Relaxed structures from a DFT study of Ti(cyclo[CCHCHCHCH])Cp adsorbed on Si-terminated C54-TiSi2(111)

They can include metastable forms and reference structures, such as a clean host or a free molecule. Learned potentials proposed many of the starting structures, and made any amorphous part.

A slab (10 C, 9 H, 64 Si and 33 Ti atoms), relaxed in rev-vdW-DF2 with the first 40 atoms held:
116
Lattice="13.9682 0 0 -5.9337 13.0041 0 0 0 25" pbc="T T F"
Si 10.981 0.555 6
Si 1.509 2.181 6
Si 6.006 3.806 6
Si 10.502 5.432 6
Si 1.03 7.057 6
Si 5.526 8.683 6
Si -3.946 10.308 6
Si 0.551 11.934 6
Si 8.08 1.548 6.934
Si -1.392 3.174 6.934
Si 3.104 4.799 6.934
Si 7.601 6.425 6.934
Si -1.871 8.05 6.934
Si 2.625 9.676 6.934
Si 7.122 11.301 6.934
Si -2.35 12.927 6.934
Ti 13.449 0.798 7.256
Ti 3.977 2.423 7.256
Ti 8.473 4.049 7.256
Ti -0.999 5.674 7.256
Ti 3.498 7.3 7.256
Ti 7.994 8.925 7.256
Ti -1.478 10.551 7.256
Ti 3.019 12.176 7.256
Ti 6.051 0.165 8.19
Ti 10.548 1.791 8.19
Ti 1.076 3.416 8.19
Ti 5.572 5.042 8.19
Ti 10.068 6.667 8.19
Ti 0.597 8.293 8.19
Ti 5.093 9.918 8.19
Ti -4.379 11.544 8.19
Si 1.948 1.04 8.512
Si 6.445 2.666 8.512
Si 10.941 4.291 8.512
Si 1.469 5.917 8.512
Si 5.965 7.542 8.512
Si -3.506 9.168 8.512
Si 0.99 10.793 8.512
Si 5.486 12.419 8.512
Si 3.527 3.709 9.447
Si 7.547 10.211 9.45
Si 8.51 0.467 9.455
Si 13.005 2.079 9.457
Si 8.028 5.327 9.451
Si -1.455 6.949 9.457
Si 3.048 8.583 9.452
Si -1.929 11.834 9.453
Si 4.335 1.3 9.735
Si 8.837 2.924 9.737
Si -0.639 4.544 9.745
Si 3.853 6.176 9.712
Si 8.353 7.792 9.727
Si -1.14 9.412 9.726
Si 3.352 11.074 9.73
Si 7.874 12.674 9.732
Si 10.922 0.654 10.534
Si 1.446 2.295 10.547
Si 5.958 3.907 10.547
Si -4.017 10.417 10.54
Si 0.474 12.046 10.503
Si 10.435 5.537 10.55
Si 0.961 7.155 10.562
Si 5.486 8.761 10.576
Ti 6.811 1.511 11.138
Ti 11.308 3.144 11.141
Ti 1.844 4.785 11.139
Ti 6.352 6.396 11.128
Ti -3.135 8.027 11.127
Ti 1.317 9.656 11.058
Ti 5.865 11.26 11.121
Ti -3.624 12.908 11.122
Ti 13.389 0.935 11.893
Ti 3.881 2.562 11.894
Ti 8.383 4.183 11.901
Ti -1.069 5.817 11.915
Ti 3.455 7.415 11.882
Ti 7.924 9.059 11.88
Ti -1.562 10.695 11.884
Ti 2.959 12.275 11.984
Si 4.255 5.064 12.157
Si 3.67 9.909 12.238
Si 4.636 0.241 12.283
Si 9.175 1.839 12.261
Si -0.283 3.474 12.269
Si 8.717 6.718 12.28
Si -0.746 8.362 12.274
Si 8.225 11.597 12.274
Si 0.596 11.938 12.843
Si 11.086 0.532 12.885
Si 1.599 2.079 12.911
Si 6.091 3.652 12.914
Si 10.603 5.321 12.91
Si 1.176 7.053 12.932
Si -3.852 10.208 12.899
Si 5.716 8.511 12.996
C 3.452 10.673 13.999
H 5.612 11.106 14.498
H 5.892 6.14 14.627
H 1.363 10.036 14.577
H 3.263 5.545 14.736
C 4.621 10.818 14.843
Ti 3.926 8.572 14.879
C 2.373 10.3 14.889
C 5.167 6.564 15.32
C 3.785 6.251 15.375
C 2.858 10.248 16.205
C 4.253 10.55 16.177
C 3.207 6.998 16.441
C 5.453 7.491 16.357
H 6.427 7.929 16.562
H 2.165 6.969 16.751
H 4.915 10.587 17.038
C 4.251 7.735 17.065
H 2.275 9.997 17.089
H 4.141 8.385 17.928

A slab (10 C, 9 H, 64 Si and 33 Ti atoms), relaxed in rev-vdW-DF2 with the first 40 atoms held:
116
Lattice="13.9682 0 0 -5.9337 13.0041 0 0 0 25" pbc="T T F"
Si 10.981 0.555 6
Si 1.509 2.181 6
Si 6.006 3.806 6
Si 10.502 5.432 6
Si 1.03 7.057 6
Si 5.526 8.683 6
Si -3.946 10.308 6
Si 0.551 11.934 6
Si 8.08 1.548 6.934
Si -1.392 3.174 6.934
Si 3.104 4.799 6.934
Si 7.601 6.425 6.934
Si -1.871 8.05 6.934
Si 2.625 9.676 6.934
Si 7.122 11.301 6.934
Si -2.35 12.927 6.934
Ti 13.449 0.798 7.256
Ti 3.977 2.423 7.256
Ti 8.473 4.049 7.256
Ti -0.999 5.674 7.256
Ti 3.498 7.3 7.256
Ti 7.994 8.925 7.256
Ti -1.478 10.551 7.256
Ti 3.019 12.176 7.256
Ti 6.051 0.165 8.19
Ti 10.548 1.791 8.19
Ti 1.076 3.416 8.19
Ti 5.572 5.042 8.19
Ti 10.068 6.667 8.19
Ti 0.597 8.293 8.19
Ti 5.093 9.918 8.19
Ti -4.379 11.544 8.19
Si 1.948 1.04 8.512
Si 6.445 2.666 8.512
Si 10.941 4.291 8.512
Si 1.469 5.917 8.512
Si 5.965 7.542 8.512
Si -3.506 9.168 8.512
Si 0.99 10.793 8.512
Si 5.486 12.419 8.512
Si 3.545 3.706 9.444
Si -1.444 6.974 9.437
Si 7.537 10.208 9.448
Si -1.929 11.841 9.444
Si 8.506 0.455 9.459
Si 13.005 2.074 9.459
Si 8.023 5.329 9.459
Si 3.038 8.587 9.46
Si 4.345 1.294 9.736
Si 8.825 2.919 9.742
Si -0.655 4.563 9.737
Si 3.854 6.177 9.731
Si 8.343 7.794 9.73
Si -1.121 9.434 9.701
Si 3.378 11.048 9.741
Si 7.874 12.671 9.726
Si 10.913 0.66 10.544
Si 1.498 2.274 10.514
Si 5.934 3.915 10.546
Si 5.452 8.791 10.54
Si -4.038 10.416 10.522
Si 0.486 12.038 10.54
Si 10.45 5.536 10.559
Si 0.966 7.13 10.622
Ti 6.817 1.525 11.137
Ti 11.304 3.149 11.114
Ti 1.874 4.754 11.107
Ti 6.34 6.405 11.133
Ti -3.161 8.039 11.103
Ti 1.338 9.64 11.149
Ti 5.85 11.279 11.13
Ti -3.613 12.889 11.117
Ti 13.377 0.911 11.888
Ti 3.906 2.566 11.89
Ti 8.42 4.203 11.909
Ti -1.036 5.765 11.948
Ti 3.395 7.432 11.903
Ti 7.887 9.076 11.883
Ti -1.568 10.683 11.862
Ti 2.938 12.32 11.902
Si -0.788 8.285 12.158
Si 4.681 0.221 12.271
Si 9.192 1.858 12.28
Si -0.283 3.416 12.276
Si 4.217 5.106 12.286
Si 8.695 6.759 12.28
Si 3.72 9.977 12.263
Si 8.216 11.588 12.257
Si 11.077 0.467 12.902
Si 1.617 1.969 12.863
Si 6.119 3.728 12.904
Si 10.609 5.535 12.942
Si 5.595 8.578 12.899
Si -3.862 10.228 12.869
Si 0.632 11.841 12.897
Si 1.164 7.12 13.108
C -0.397 4.432 13.92
H 1.796 4.909 14.257
H -1.097 9.576 14.43
H 11.563 3.767 14.718
C 0.792 4.822 14.67
Ti -0.855 6.431 14.772
C -1.415 4.169 14.925
H -3.382 8.207 14.873
C -1.237 8.781 15.158
C -2.448 8.091 15.419
C 0.463 4.876 16.037
C -0.246 8.327 16.073
H 0.776 8.691 16.138
C -0.891 4.456 16.191
C -2.222 7.217 16.511
H 1.139 5.161 16.84
C -0.865 7.375 16.923
H -2.959 6.557 16.96
H -1.431 4.395 17.134
H -0.393 6.867 17.759

A slab (10 C, 9 H, 64 Si and 33 Ti atoms), relaxed in rev-vdW-DF2 with the first 40 atoms held:
116
Lattice="13.9682 0 0 -5.9337 13.0041 0 0 0 25" pbc="T T F"
Si 10.981 0.555 6
Si 1.509 2.181 6
Si 6.006 3.806 6
Si 10.502 5.432 6
Si 1.03 7.057 6
Si 5.526 8.683 6
Si -3.946 10.308 6
Si 0.551 11.934 6
Si 8.08 1.548 6.934
Si -1.392 3.174 6.934
Si 3.104 4.799 6.934
Si 7.601 6.425 6.934
Si -1.871 8.05 6.934
Si 2.625 9.676 6.934
Si 7.122 11.301 6.934
Si -2.35 12.927 6.934
Ti 13.449 0.798 7.256
Ti 3.977 2.423 7.256
Ti 8.473 4.049 7.256
Ti -0.999 5.674 7.256
Ti 3.498 7.3 7.256
Ti 7.994 8.925 7.256
Ti -1.478 10.551 7.256
Ti 3.019 12.176 7.256
Ti 6.051 0.165 8.19
Ti 10.548 1.791 8.19
Ti 1.076 3.416 8.19
Ti 5.572 5.042 8.19
Ti 10.068 6.667 8.19
Ti 0.597 8.293 8.19
Ti 5.093 9.918 8.19
Ti -4.379 11.544 8.19
Si 1.948 1.04 8.512
Si 6.445 2.666 8.512
Si 10.941 4.291 8.512
Si 1.469 5.917 8.512
Si 5.965 7.542 8.512
Si -3.506 9.168 8.512
Si 0.99 10.793 8.512
Si 5.486 12.419 8.512
Si 8.521 0.455 9.445
Si 3.532 3.723 9.437
Si -1.457 6.957 9.448
Si 3.046 8.589 9.444
Si 12.998 2.078 9.459
Si 8.012 5.335 9.46
Si 7.547 10.208 9.459
Si -1.921 11.826 9.457
Si 4.319 1.311 9.734
Si 8.83 2.927 9.733
Si -0.65 4.542 9.73
Si 3.854 6.182 9.701
Si 8.353 7.797 9.741
Si -1.118 9.419 9.726
Si 3.387 11.047 9.736
Si 7.866 12.672 9.742
Si 10.909 0.664 10.546
Si 10.426 5.539 10.54
Si 0.936 7.164 10.52
Si 5.462 8.787 10.54
Si -4.014 10.412 10.543
Si 0.542 12.027 10.514
Si 1.457 2.284 10.563
Si 5.94 3.878 10.623
Ti 6.848 1.503 11.107
Ti 11.315 3.154 11.134
Ti 1.813 4.787 11.101
Ti 6.311 6.389 11.148
Ti -3.143 8.027 11.129
Ti 1.362 9.637 11.116
Ti 5.859 11.279 11.137
Ti -3.623 12.901 11.11
Ti 13.396 0.953 11.91
Ti 3.937 2.51 11.942
Ti 8.364 4.18 11.908
Ti -1.107 5.825 11.883
Ti 3.408 7.432 11.862
Ti 7.912 9.068 11.902
Ti -1.551 10.663 11.887
Ti 2.947 12.319 11.89
Si 4.182 5.034 12.157
Si 4.695 0.163 12.267
Si 9.191 1.855 12.289
Si -0.297 3.508 12.277
Si 8.694 6.725 12.263
Si -0.78 8.338 12.258
Si 3.723 9.974 12.271
Si 8.234 11.612 12.28
Si 11.095 0.478 12.904
Si 10.568 5.326 12.9
Si 1.112 6.984 12.866
Si 5.607 8.588 12.898
Si -3.85 10.219 12.902
Si 0.659 11.719 12.863
Si 1.618 2.29 12.951
Si 6.123 3.865 13.11
C 4.558 1.167 13.912
H 6.738 1.666 14.293
H 3.855 6.297 14.454
H 2.544 0.466 14.668
C 5.728 1.563 14.687
Ti 4.057 3.152 14.764
H 1.54 4.945 14.791
C 3.523 0.885 14.897
C 3.678 5.497 15.169
C 2.452 4.814 15.371
C 5.372 1.607 16.047
C 4.626 5.023 16.117
C 4.02 1.171 16.173
H 5.648 5.375 16.227
C 2.626 3.922 16.458
H 6.028 1.897 16.865
H 1.866 3.26 16.866
C 3.965 4.065 16.929
H 3.463 1.097 17.105
H 4.399 3.541 17.775

A slab (10 C, 9 H, 64 Si and 33 Ti atoms), relaxed in rev-vdW-DF2 with the first 40 atoms held:
116
Lattice="13.9682 0 0 -5.9337 13.0041 0 0 0 25" pbc="T T F"
Si 10.981 0.555 6
Si 1.509 2.181 6
Si 6.006 3.806 6
Si 10.502 5.432 6
Si 1.03 7.057 6
Si 5.526 8.683 6
Si -3.946 10.308 6
Si 0.551 11.934 6
Si 8.08 1.548 6.934
Si -1.392 3.174 6.934
Si 3.104 4.799 6.934
Si 7.601 6.425 6.934
Si -1.871 8.05 6.934
Si 2.625 9.676 6.934
Si 7.122 11.301 6.934
Si -2.35 12.927 6.934
Ti 13.449 0.798 7.256
Ti 3.977 2.423 7.256
Ti 8.473 4.049 7.256
Ti -0.999 5.674 7.256
Ti 3.498 7.3 7.256
Ti 7.994 8.925 7.256
Ti -1.478 10.551 7.256
Ti 3.019 12.176 7.256
Ti 6.051 0.165 8.19
Ti 10.548 1.791 8.19
Ti 1.076 3.416 8.19
Ti 5.572 5.042 8.19
Ti 10.068 6.667 8.19
Ti 0.597 8.293 8.19
Ti 5.093 9.918 8.19
Ti -4.379 11.544 8.19
Si 1.948 1.04 8.512
Si 6.445 2.666 8.512
Si 10.941 4.291 8.512
Si 1.469 5.917 8.512
Si 5.965 7.542 8.512
Si -3.506 9.168 8.512
Si 0.99 10.793 8.512
Si 5.486 12.419 8.512
Si 12.996 2.082 9.448
Si -1.938 11.848 9.446
Si 8.503 0.458 9.46
Si 3.528 3.706 9.452
Si 8.024 5.33 9.457
Si -1.436 6.953 9.457
Si 3.06 8.584 9.451
Si 7.552 10.205 9.454
Si 4.343 1.298 9.732
Si 8.834 2.921 9.741
Si -0.636 4.542 9.73
Si 3.865 6.17 9.736
Si 8.344 7.798 9.737
Si -1.146 9.442 9.747
Si 3.378 11.05 9.731
Si 7.865 12.67 9.717
Si 10.911 0.662 10.54
Si 1.426 2.286 10.52
Si 5.944 3.911 10.544
Si 10.436 5.534 10.54
Si 1.018 7.154 10.509
Si 5.455 8.791 10.548
Si 0.471 12.016 10.538
Si -3.981 10.421 10.619
Ti 11.306 3.148 11.126
Ti 1.84 4.766 11.129
Ti 6.338 6.401 11.132
Ti -3.148 8.02 11.098
Ti 1.379 9.644 11.131
Ti 5.859 11.283 11.116
Ti -3.637 12.913 11.118
Ti 6.8 1.51 11.151
Ti 13.362 0.937 11.88
Ti 3.894 2.568 11.879
Ti 8.389 4.182 11.904
Ti -1.075 5.8 11.883
Ti 3.427 7.443 11.89
Ti 7.932 9.066 11.908
Ti 2.946 12.307 11.898
Ti -1.56 10.653 11.976
Si 8.243 11.594 12.223
Si 4.626 0.206 12.257
Si 9.187 1.843 12.265
Si -0.316 3.469 12.259
Si 4.212 5.102 12.268
Si 8.716 6.723 12.264
Si -0.771 8.313 12.292
Si 3.749 9.978 12.277
Si 11.075 0.455 12.9
Si 1.592 2.166 12.869
Si 6.09 3.706 12.906
Si 10.599 5.326 12.897
Si 1.128 6.893 12.862
Si 5.639 8.582 12.909
Si 0.645 11.963 12.895
Si -3.908 10.237 13.095
C -1.149 9.198 13.97
H 1.586 0.052 14.445
H -3.082 8.068 14.36
H 0.803 10.065 14.715
C -2.268 8.672 14.758
H 4.055 1.025 14.93
C -0.187 9.676 14.946
Ti -2.143 10.942 14.893
C -3.674 12.733 15.233
C 3.557 0.234 15.49
C -2.002 8.907 16.12
C -0.726 9.53 16.232
C -3.956 11.717 16.187
H -4.882 11.151 16.258
C -1.834 12.527 16.592
H -2.656 8.643 16.948
C -2.825 11.604 17.037
H -0.856 12.689 17.041
H -0.255 9.849 17.16
H -2.732 10.936 17.889

A slab (64 Si and 32 Ti atoms), relaxed in rev-vdW-DF2 with the first 40 atoms held:
96
Lattice="13.9682 0 0 -5.9337 13.0041 0 0 0 20" pbc="T T F"
Si 10.981 0.555 6
Si 1.509 2.181 6
Si 6.006 3.806 6
Si 10.502 5.432 6
Si 1.03 7.057 6
Si 5.526 8.683 6
Si -3.946 10.308 6
Si 0.551 11.934 6
Si 8.08 1.548 6.934
Si -1.392 3.174 6.934
Si 3.104 4.799 6.934
Si 7.601 6.425 6.934
Si -1.871 8.05 6.934
Si 2.625 9.676 6.934
Si 7.122 11.301 6.934
Si -2.35 12.927 6.934
Ti 13.449 0.798 7.256
Ti 3.977 2.423 7.256
Ti 8.473 4.049 7.256
Ti -0.999 5.674 7.256
Ti 3.498 7.3 7.256
Ti 7.994 8.925 7.256
Ti -1.478 10.551 7.256
Ti 3.019 12.176 7.256
Ti 6.051 0.165 8.19
Ti 10.548 1.791 8.19
Ti 1.076 3.416 8.19
Ti 5.572 5.042 8.19
Ti 10.068 6.667 8.19
Ti 0.597 8.293 8.19
Ti 5.093 9.918 8.19
Ti -4.379 11.544 8.19
Si 1.948 1.04 8.512
Si 6.445 2.666 8.512
Si 10.941 4.291 8.512
Si 1.469 5.917 8.512
Si 5.965 7.542 8.512
Si -3.506 9.168 8.512
Si 0.99 10.793 8.512
Si 5.486 12.419 8.512
Si 8.507 0.454 9.456
Si 13.003 2.079 9.456
Si 3.532 3.705 9.456
Si 8.028 5.33 9.455
Si -1.444 6.955 9.456
Si 3.052 8.581 9.456
Si 7.549 10.206 9.456
Si -1.923 11.833 9.456
Si 4.335 1.294 9.735
Si 8.832 2.92 9.735
Si -0.64 4.545 9.735
Si 3.856 6.171 9.735
Si 8.352 7.796 9.735
Si -1.12 9.422 9.735
Si 3.377 11.047 9.735
Si 7.873 12.673 9.735
Si 10.914 0.666 10.542
Si 1.443 2.291 10.542
Si 5.94 3.916 10.541
Si 10.435 5.542 10.542
Si 0.964 7.168 10.542
Si 5.46 8.793 10.542
Si -4.012 10.419 10.541
Si 0.484 12.044 10.542
Ti 6.817 1.528 11.133
Ti 11.314 3.153 11.133
Ti 1.841 4.779 11.133
Ti 6.338 6.404 11.133
Ti -3.134 8.03 11.133
Ti 1.363 9.655 11.133
Ti 5.859 11.281 11.133
Ti -3.613 12.906 11.133
Ti 13.364 0.935 11.9
Ti 3.892 2.561 11.9
Ti 8.389 4.186 11.9
Ti -1.083 5.812 11.9
Ti 3.413 7.437 11.9
Ti 7.91 9.063 11.9
Ti -1.562 10.688 11.899
Ti 2.934 12.314 11.9
Si 4.696 0.221 12.263
Si 9.191 1.846 12.264
Si -0.28 3.472 12.263
Si 4.216 5.098 12.263
Si 8.713 6.723 12.263
Si -0.759 8.349 12.263
Si 3.737 9.974 12.264
Si 8.233 11.6 12.263
Si 11.068 0.455 12.901
Si 1.597 2.081 12.902
Si 6.093 3.705 12.901
Si 10.59 5.331 12.902
Si 1.118 6.957 12.901
Si 5.614 8.582 12.902
Si -3.858 10.208 12.901
Si 0.638 11.833 12.902
